Relaxed structures: P21/m TiS3(001) on F-43m ZnTe(110)

3 cells of TiS3(001) on 2 of ZnTe(110), with [1-10] along [001]; the film is strained by +3.2% and −0.4% in the plane and −0.8% along its normal. The learned potential PET-MAD placed the film on the substrate, for up to three pairs of terminations. DFT then relaxed up to 6 Å on each side of the interface, with the rest of the substrate held and the rest of the film rigid, and the same atoms of each slab alone.

The interface (54 S, 18 Te, 18 Ti and 18 Zn atoms), relaxed in r2SCAN+rVV10:
108
Lattice="0 6.0853 0 -8.606 0 0 0 0 57.6" pbc="T T F"
Te -6.458 4.4 6.957
Te -2.155 4.4 6.957
Zn -4.308 5.62 7.685
Zn -0.005 5.62 7.685
Zn -6.456 3.059 9.218
Zn -2.153 3.059 9.218
Te -4.306 1.528 9.322
Te -0.003 1.528 9.322
Te -6.454 4.547 11.426
Te -2.151 4.547 11.426
Zn -4.302 6.075 11.469
Zn 0.001 6.075 11.469
Te -4.303 1.521 13.592
Te 0 1.521 13.592
Zn -6.455 3.043 13.592
Zn -2.151 3.043 13.592
Zn -4.303 0 15.743
Zn 0 0 15.743
Te -6.455 4.564 15.743
Te -2.151 4.564 15.743
Te -4.303 1.521 17.895
Te 0 1.521 17.895
Zn -6.455 3.043 17.895
Zn -2.151 3.043 17.895
Zn -8.596 6.074 20.026
Zn -4.292 6.074 20.026
Te -6.444 4.549 20.06
Te -2.141 4.549 20.062
Te -8.592 1.535 22.17
Te -4.283 1.534 22.17
Zn -6.439 3.063 22.267
Zn -2.137 3.072 22.275
Zn -4.263 5.648 23.832
Zn -8.58 5.65 23.833
Te -6.423 4.422 24.501
Te -2.116 4.408 24.53
S -2.283 1.633 27.716
S -6.866 2.006 27.712
S -4.005 4.015 27.749
S -5.132 5.707 27.738
S -1.104 6.06 27.738
S -8.029 3.671 27.756
Ti -0.266 1.82 29.211
Ti -6.008 3.848 29.214
Ti -3.128 5.87 29.212
S -4.57 1.819 30.12
S -1.702 3.848 30.121
S -7.438 5.878 30.121
S -1.7 0.805 30.96
S -7.435 2.827 30.963
S -4.568 4.862 30.962
Ti -6.003 0.806 31.87
Ti -3.134 2.835 31.87
Ti -0.266 4.863 31.87
S -3.97 0.987 33.334
S -1.101 3.015 33.334
S -6.838 5.043 33.334
S -8.028 0.601 33.363
S -5.159 2.629 33.363
S -2.291 4.658 33.363
S -5.818 0.53 36.414
S -1.768 0.912 36.384
S -2.95 2.559 36.414
S -7.505 2.941 36.384
S -0.081 4.587 36.414
S -4.636 4.969 36.384
Ti -3.786 0.712 37.877
Ti -0.917 2.741 37.877
Ti -6.654 4.769 37.877
S -8.092 0.717 38.788
S -5.223 2.745 38.788
S -2.355 4.773 38.788
S -2.352 1.727 39.624
S -8.089 3.756 39.624
S -5.22 5.784 39.624
Ti -6.657 1.731 40.537
Ti -3.788 3.759 40.537
Ti -0.919 5.788 40.537
S -0.076 1.525 42.03
S -4.624 1.911 42.001
S -5.813 3.554 42.03
S -1.755 3.94 42.001
S -2.944 5.582 42.03
S -7.492 5.968 42.001
S -6.472 1.455 45.081
S -2.421 1.837 45.051
S -3.603 3.483 45.081
S -8.159 3.865 45.051
S -0.735 5.512 45.081
S -5.29 5.894 45.051
Ti -4.439 1.637 46.544
Ti -1.571 3.666 46.544
Ti -7.308 5.694 46.544
S -0.136 1.639 47.45
S -5.874 3.668 47.45
S -3.005 5.696 47.45
S -5.874 0.624 48.275
S -3.005 2.652 48.275
S -0.136 4.68 48.275
Ti -1.573 0.626 49.187
Ti -7.31 2.655 49.187
Ti -4.441 4.683 49.187
S -3.591 0.435 50.665
S -8.156 0.808 50.652
S -0.722 2.463 50.665
S -5.287 2.837 50.652
S -6.46 4.492 50.665
S -2.419 4.865 50.652

The strained slab of P21/m TiS3(001) alone (54 S and 18 Ti atoms), relaxed in r2SCAN+rVV10:
72
Lattice="0 6.0853 0 -8.606 0 0 0 0 36" pbc="T T F"
S -2.282 1.631 6.533
S -6.843 2.001 6.525
S -8.019 3.659 6.533
S -3.975 4.03 6.525
S -5.15 5.688 6.533
S -1.106 6.058 6.525
Ti -0.257 1.813 8.006
Ti -5.995 3.841 8.006
Ti -3.126 5.87 8.006
S -4.562 1.815 8.915
S -1.693 3.843 8.915
S -7.431 5.872 8.915
S -1.691 0.798 9.754
S -7.429 2.827 9.754
S -4.56 4.855 9.754
Ti -5.995 0.801 10.662
Ti -3.126 2.829 10.662
Ti -0.257 4.858 10.662
S -3.961 0.981 12.126
S -1.093 3.009 12.126
S -6.83 5.038 12.126
S -8.019 0.595 12.155
S -5.151 2.624 12.155
S -2.282 4.652 12.155
S -5.81 0.524 15.206
S -1.759 0.906 15.176
S -2.941 2.553 15.206
S -7.497 2.935 15.176
S -0.072 4.581 15.206
S -4.628 4.963 15.176
Ti -3.777 0.707 16.669
Ti -0.908 2.735 16.669
Ti -6.646 4.764 16.669
S -8.083 0.711 17.58
S -5.215 2.739 17.58
S -2.346 4.768 17.58
S -2.343 1.722 18.416
S -8.081 3.75 18.416
S -5.212 5.779 18.416
Ti -6.648 1.725 19.329
Ti -3.78 3.754 19.329
Ti -0.911 5.782 19.329
S -0.067 1.52 20.822
S -4.615 1.906 20.793
S -5.804 3.548 20.822
S -1.747 3.934 20.793
S -2.936 5.577 20.822
S -7.484 5.963 20.793
S -2.413 1.831 23.843
S -8.15 3.86 23.843
S -5.282 5.888 23.843
S -6.464 1.449 23.873
S -3.595 3.478 23.873
S -0.726 5.506 23.873
Ti -4.431 1.631 25.336
Ti -1.562 3.66 25.336
Ti -7.3 5.688 25.336
S -0.128 1.634 26.242
S -5.865 3.662 26.242
S -2.997 5.691 26.242
S -5.865 0.618 27.067
S -2.997 2.646 27.067
S -0.128 4.675 27.067
Ti -1.564 0.621 27.98
Ti -7.301 2.649 27.98
Ti -4.433 4.678 27.98
S -8.148 0.803 29.444
S -5.279 2.831 29.444
S -2.41 4.859 29.444
S -3.582 0.429 29.457
S -0.714 2.458 29.457
S -6.451 4.486 29.457
